Relaxed structures: C2/m AlNbO4(001) on P-4m2 InGaAs2(001) [zincblende (100)]

3 cells of AlNbO4(001) on 4 of InGaAs2(001), with [1-30] along [010]; the film is strained by +3.7% and −3.5% in the plane and +0.5% along its normal. The learned potential PET-MAD placed the film on the substrate, for up to three pairs of terminations. DFT then relaxed up to 6 Å on each side of the interface, with the rest of the substrate held and the rest of the film rigid, and the same atoms of each slab alone.

The interface (18 Al, 32 As, 16 Ga, 16 In, 18 Nb and 72 O atoms), relaxed in r2SCAN+rVV10:
172
Lattice="0 8.2574 0 -8.2574 0 0 0 0 56" pbc="T T F"
As -2.068 0.227 7.589
Ga -6.193 2.06 7.558
As -2.066 3.893 7.591
As -6.197 4.356 7.589
Ga -2.064 6.188 7.558
As -6.195 8.022 7.591
In -4.131 4.124 9.278
In -0.003 4.122 9.281
In -4.131 8.251 9.281
In -0.003 8.253 9.278
As -4.124 2.06 10.899
As -0.003 2.058 10.899
As -8.253 6.189 10.899
As -4.132 6.186 10.899
Ga -6.193 2.064 12.252
Ga -2.064 2.064 12.252
Ga -6.193 6.193 12.252
Ga -2.064 6.193 12.252
As -6.193 0 13.615
As -2.064 0 13.615
As -6.193 4.129 13.615
As -2.064 4.129 13.615
In -4.129 0 15.217
In 0 0 15.217
In -4.129 4.129 15.217
In 0 4.129 15.217
As -4.129 2.064 16.818
As 0 2.064 16.818
As -4.129 6.193 16.818
As 0 6.193 16.818
Ga -6.193 2.064 18.181
Ga -2.064 2.064 18.181
Ga -6.193 6.193 18.181
Ga -2.064 6.193 18.181
As -6.193 0 19.544
As -2.064 0 19.544
As -6.193 4.129 19.544
As -2.064 4.129 19.544
In -4.129 0 21.146
In 0 0 21.146
In -4.129 4.129 21.146
In 0 4.129 21.146
As -4.129 2.064 22.747
As 0 2.064 22.747
As -4.129 6.193 22.747
As 0 6.193 22.747
Ga -6.193 2.064 24.11
Ga -2.064 2.064 24.11
Ga -6.193 6.193 24.11
Ga -2.064 6.193 24.11
As -2.07 0.003 25.495
As -6.167 4.14 25.459
As -2.06 4.125 25.454
As -6.213 8.252 25.495
In -8.243 4.085 27.026
In -4.145 0.017 27.102
In -4.105 4.159 27.068
In -0.016 8.246 27.128
As -7.995 2.1 28.732
As -4.357 2.122 28.73
As -0.238 6.103 28.716
As -3.881 6.197 28.763
Ga -2.043 2.058 29.241
Ga -6.196 6.155 29.233
O -1.756 1.644 31.2
O -6.64 6.596 31.199
O -3.934 4.161 31.347
O -6.774 3.467 31.444
O -1.057 4.537 31.629
Al -0.063 6.078 31.625
O -1.543 7.075 31.622
O -4.492 1.236 31.682
Al -5.107 2.934 31.738
Al -2.735 0.254 31.832
O -3.975 7.116 31.847
O -7.281 0.966 31.947
Nb -0.133 2.637 31.927
Nb -2.865 5.492 32.02
Nb -5.804 8.093 32.158
O -5.161 3.07 33.535
O -7.968 6.016 33.45
O -2.508 0.487 33.572
O -0.275 2.679 33.731
O -2.931 5.334 33.809
O -5.717 7.992 33.931
Nb -8.091 5.794 35.24
Nb -2.595 0.281 35.34
Nb -5.339 3.017 35.31
O -7.033 4.101 35.428
O -4.286 1.33 35.545
O -1.522 6.848 35.474
Al -0.11 2.777 35.603
Al -2.844 5.508 35.652
Al -5.604 8.254 35.712
O -1.356 1.519 35.943
O -6.788 1.598 35.877
O -4.119 4.262 35.944
O -1.262 4.354 35.868
O -4.017 7.084 35.91
O -6.891 7.004 35.962
O -5.537 0.079 37.641
O -2.678 0.163 37.599
O -0.032 2.832 37.641
O -5.43 2.915 37.599
O -2.784 5.584 37.641
O -8.182 5.668 37.599
Al -6.705 1.66 37.855
Al -1.201 4.413 37.855
Al -3.953 7.165 37.855
O -8.047 0.334 38.039
O -2.542 3.086 38.039
O -5.294 5.839 38.039
Nb -1.479 1.405 38.254
Nb -4.231 4.158 38.254
Nb -6.984 6.91 38.254
O -6.573 1.784 39.684
O -1.068 4.536 39.684
O -3.821 7.289 39.684
O -1.583 1.298 40.043
O -4.336 4.051 40.043
O -7.088 6.803 40.043
Nb -6.676 1.669 41.472
Nb -1.171 4.421 41.472
Nb -3.924 7.174 41.472
O -0.104 2.745 41.687
O -2.857 5.497 41.687
O -5.609 8.25 41.687
Al -1.454 1.419 41.873
Al -4.206 4.172 41.873
Al -6.958 6.924 41.873
O -8.119 0.246 42.084
O -2.729 0.164 42.128
O -5.481 2.917 42.128
O -2.614 2.998 42.084
O -8.234 5.669 42.128
O -5.366 5.751 42.084
O -1.378 1.487 43.836
O -6.793 1.569 43.792
O -4.13 4.24 43.836
O -1.288 4.321 43.792
O -6.882 6.992 43.836
O -4.041 7.074 43.792
Al -8.058 0.314 44.064
Al -2.553 3.067 44.064
Al -5.305 5.819 44.064
O -3.882 1.739 44.221
O -6.634 4.492 44.221
O -1.129 7.244 44.221
Nb -2.822 0.052 44.415
Nb -5.574 2.805 44.415
Nb -0.069 5.557 44.415
O -7.926 0.45 45.916
O -2.421 3.202 45.916
O -5.173 5.955 45.916
O -5.685 2.691 46.197
O -0.18 5.443 46.197
O -2.933 8.196 46.197
Nb -8.031 0.339 47.704
Nb -2.526 3.092 47.704
Nb -5.279 5.844 47.704
Al -2.838 0.034 47.981
Al -5.59 2.786 47.981
Al -0.085 5.539 47.981
O -1.488 1.38 48.062
O -4.24 4.133 48.062
O -6.993 6.885 48.062
O -3.934 1.688 48.222
O -6.686 4.441 48.222
O -1.182 7.193 48.222
O -6.829 1.55 48.435
O -1.324 4.302 48.435
O -4.076 7.055 48.435

The strained slab of C2/m AlNbO4(001) alone (18 Al, 18 Nb and 72 O atoms), relaxed in r2SCAN+rVV10:
108
Lattice="0 8.2574 0 -8.2574 0 0 0 0 30.24" pbc="T T F"
O -1.547 1.673 6.547
O -6.762 3.404 6.535
O -6.729 6.701 6.519
O -3.922 4.225 6.554
O -4.438 1.315 6.766
O -1.494 7.096 6.799
O -1.008 4.621 6.904
O -3.899 7.157 6.914
Al -2.668 0.339 7.015
Al -5.105 2.985 7
Al -0.022 6.14 7.071
O -7.188 1.038 7.296
Nb -0.118 2.66 7.261
Nb -2.836 5.528 7.279
Nb -5.766 8.097 7.351
O -2.538 0.439 8.804
O -5.177 3.105 8.787
O -7.973 6.011 8.82
O -0.253 2.745 9.066
O -2.943 5.398 9.067
O -5.624 7.954 9.141
Nb -2.586 0.283 10.584
Nb -5.329 3.022 10.575
Nb -8.082 5.789 10.597
O -4.276 1.34 10.795
O -7.008 4.112 10.757
O -1.516 6.858 10.77
Al -0.097 2.779 10.899
Al -2.843 5.525 10.926
Al -5.585 8.25 10.938
O -6.771 1.601 11.141
O -1.351 1.518 11.205
O -4.104 4.264 11.205
O -1.263 4.359 11.166
O -4.007 7.093 11.183
O -6.873 7.027 11.251
O -5.527 0.087 12.915
O -2.667 0.17 12.873
O -0.022 2.84 12.915
O -5.42 2.923 12.873
O -2.775 5.592 12.915
O -8.172 5.675 12.873
Al -6.696 1.668 13.129
Al -1.191 4.42 13.129
Al -3.943 7.173 13.129
O -8.037 0.342 13.313
O -2.532 3.094 13.313
O -5.284 5.846 13.313
Nb -1.469 1.413 13.528
Nb -4.221 4.165 13.528
Nb -6.974 6.918 13.528
O -6.563 1.792 14.958
O -1.058 4.544 14.958
O -3.811 7.296 14.958
O -1.573 1.306 15.317
O -4.326 4.058 15.317
O -7.078 6.811 15.317
Nb -6.666 1.677 16.746
Nb -1.161 4.429 16.746
Nb -3.914 7.182 16.746
O -5.599 0 16.961
O -0.094 2.753 16.961
O -2.847 5.505 16.961
Al -1.444 1.427 17.147
Al -4.196 4.179 17.147
Al -6.948 6.932 17.147
O -2.719 0.172 17.402
O -8.109 0.254 17.358
O -5.471 2.925 17.402
O -2.604 3.006 17.358
O -8.224 5.677 17.402
O -5.356 5.759 17.358
O -1.367 1.495 19.111
O -6.783 1.577 19.066
O -4.12 4.248 19.111
O -1.278 4.329 19.066
O -6.872 7 19.111
O -4.031 7.081 19.066
Al -8.048 0.322 19.338
Al -2.543 3.074 19.338
Al -5.295 5.827 19.338
O -3.872 1.747 19.496
O -6.624 4.5 19.496
O -1.119 7.252 19.496
Nb -2.812 0.06 19.689
Nb -5.564 2.813 19.689
Nb -0.059 5.565 19.689
O -7.916 0.458 21.19
O -2.411 3.21 21.19
O -5.163 5.963 21.19
O -5.675 2.699 21.471
O -0.17 5.451 21.471
O -2.923 8.204 21.471
Nb -8.021 0.347 22.978
Nb -2.516 3.099 22.978
Nb -5.269 5.852 22.978
Al -2.828 0.042 23.255
O -1.478 1.388 23.336
Al -5.58 2.794 23.255
O -4.23 4.14 23.336
Al -0.075 5.546 23.255
O -6.983 6.893 23.336
O -3.924 1.696 23.496
O -6.676 4.449 23.496
O -1.172 7.201 23.496
O -6.819 1.557 23.709
O -1.314 4.31 23.709
O -4.066 7.062 23.709

The interface (18 Al, 32 As, 16 Ga, 16 In, 18 Nb and 72 O atoms), relaxed in r2SCAN+rVV10:
172
Lattice="0 8.2574 0 -8.2574 0 0 0 0 56" pbc="T T F"
In 0 0.005 7.56
In -4.129 4.133 7.56
As -4.127 1.664 7.811
As 0.001 2.473 7.809
As -8.255 5.793 7.811
As -4.128 6.602 7.809
Ga -6.194 2.063 9.261
Ga -2.065 2.064 9.26
Ga -6.193 6.193 9.26
Ga -2.065 6.191 9.261
As -6.18 4.128 10.657
As -2.076 4.127 10.658
As -6.205 8.255 10.658
As -2.051 8.256 10.657
In -4.129 0 12.255
In 0 0 12.255
In -4.129 4.129 12.255
In 0 4.129 12.255
As -4.129 2.064 13.857
As 0 2.064 13.857
As -4.129 6.193 13.857
As 0 6.193 13.857
Ga -6.193 2.064 15.22
Ga -2.064 2.064 15.22
Ga -6.193 6.193 15.22
Ga -2.064 6.193 15.22
As -6.193 0 16.582
As -2.064 0 16.582
As -6.193 4.129 16.582
As -2.064 4.129 16.582
In -4.129 0 18.184
In 0 0 18.184
In -4.129 4.129 18.184
In 0 4.129 18.184
As -4.129 2.064 19.786
As 0 2.064 19.786
As -4.129 6.193 19.786
As 0 6.193 19.786
Ga -6.193 2.064 21.149
Ga -2.064 2.064 21.149
Ga -6.193 6.193 21.149
Ga -2.064 6.193 21.149
As -6.193 0 22.512
As -2.064 0 22.512
As -6.193 4.129 22.512
As -2.064 4.129 22.512
In -4.129 0 24.113
In 0 0 24.113
In -4.129 4.129 24.113
In 0 4.129 24.113
As -8.222 2.096 25.709
As -4.111 2.059 25.713
As -8.25 6.173 25.705
As -4.113 6.207 25.715
Ga -6.17 2.117 27.117
Ga -2.025 2.084 27.081
Ga -6.189 6.2 27.086
Ga -2.04 6.199 27.105
As -6.556 0.011 28.509
As -1.594 0.03 28.514
As -2.476 4.133 28.526
As -5.831 4.185 28.591
In -4.066 0.085 28.894
In -0.047 4.145 29.217
O -0.714 5.23 31.225
O -3.913 0.247 31.292
O -0.799 2.05 31.311
O -6.251 2.729 31.384
O -3.815 5.679 31.547
O -3.331 3.148 31.668
Al -2.346 4.689 31.687
O -6.246 5.721 31.718
O -6.74 8.124 31.703
Al -7.433 1.517 31.8
Al -5.008 7.135 31.806
Nb -2.423 1.257 31.988
Nb -5.157 4.088 31.972
O -1.241 7.883 32.046
Nb -8.073 6.692 32.142
O -2.017 4.619 33.492
O -7.539 1.697 33.563
O -4.806 7.289 33.568
O -2.546 1.328 33.784
O -5.229 3.997 33.776
O -7.952 6.535 33.917
Nb -7.643 1.631 35.343
Nb -2.128 4.407 35.279
Nb -4.888 7.146 35.342
O -1.067 2.723 35.489
O -3.815 5.46 35.501
O -6.582 8.2 35.536
Al -2.404 1.395 35.64
Al -5.14 4.125 35.641
Al -7.89 6.857 35.702
O -3.655 0.133 35.948
O -0.824 0.207 35.892
O -6.405 2.876 35.944
O -3.562 2.968 35.885
O -6.308 5.697 35.924
O -0.928 5.629 35.98
O -7.723 1.53 37.611
O -2.219 4.282 37.611
O -4.971 7.034 37.611
O -2.326 1.446 37.654
O -5.078 4.199 37.654
O -7.83 6.951 37.654
Al -0.742 0.275 37.867
Al -3.494 3.027 37.867
Al -6.247 5.78 37.867
O -4.835 1.701 38.052
O -7.588 4.453 38.052
O -2.083 7.205 38.052
Nb -3.772 0.02 38.267
Nb -6.525 2.772 38.267
Nb -1.02 5.524 38.267
O -0.609 0.398 39.696
O -3.362 3.151 39.696
O -6.114 5.903 39.696
O -6.629 2.665 40.055
O -1.124 5.417 40.055
O -3.877 8.17 40.055
Nb -0.713 0.283 41.484
Nb -3.465 3.036 41.484
Nb -6.217 5.788 41.484
O -2.398 1.359 41.699
O -5.15 4.112 41.699
O -7.903 6.864 41.699
Al -3.747 0.034 41.886
Al -6.5 2.786 41.886
Al -0.995 5.539 41.886
O -7.775 1.531 42.141
O -4.907 1.613 42.096
O -2.27 4.284 42.141
O -7.66 4.365 42.096
O -5.023 7.036 42.141
O -2.155 7.118 42.096
O -3.671 0.102 43.849
O -0.829 0.183 43.805
O -6.423 2.854 43.849
O -3.582 2.936 43.805
O -0.919 5.607 43.849
O -6.334 5.688 43.805
Al -4.846 1.681 44.077
Al -7.599 4.433 44.077
Al -2.094 7.186 44.077
O -6.175 0.354 44.234
O -0.67 3.106 44.234
O -3.423 5.859 44.234
Nb -7.868 1.419 44.427
Nb -2.363 4.172 44.427
Nb -5.115 6.924 44.427
O -4.714 1.817 45.928
O -7.467 4.569 45.928
O -1.962 7.322 45.928
O -7.979 1.305 46.209
O -2.474 4.058 46.209
O -5.226 6.81 46.209
Nb -4.82 1.706 47.717
Nb -7.572 4.458 47.717
Nb -2.067 7.211 47.717
Al -7.884 1.401 47.994
Al -2.379 4.153 47.994
Al -5.131 6.906 47.994
O -6.534 2.747 48.075
O -1.029 5.5 48.075
O -3.781 8.252 48.075
O -6.228 0.303 48.234
O -0.723 3.055 48.234
O -3.475 5.808 48.234
O -0.865 0.164 48.448
O -3.618 2.917 48.448
O -6.37 5.669 48.448
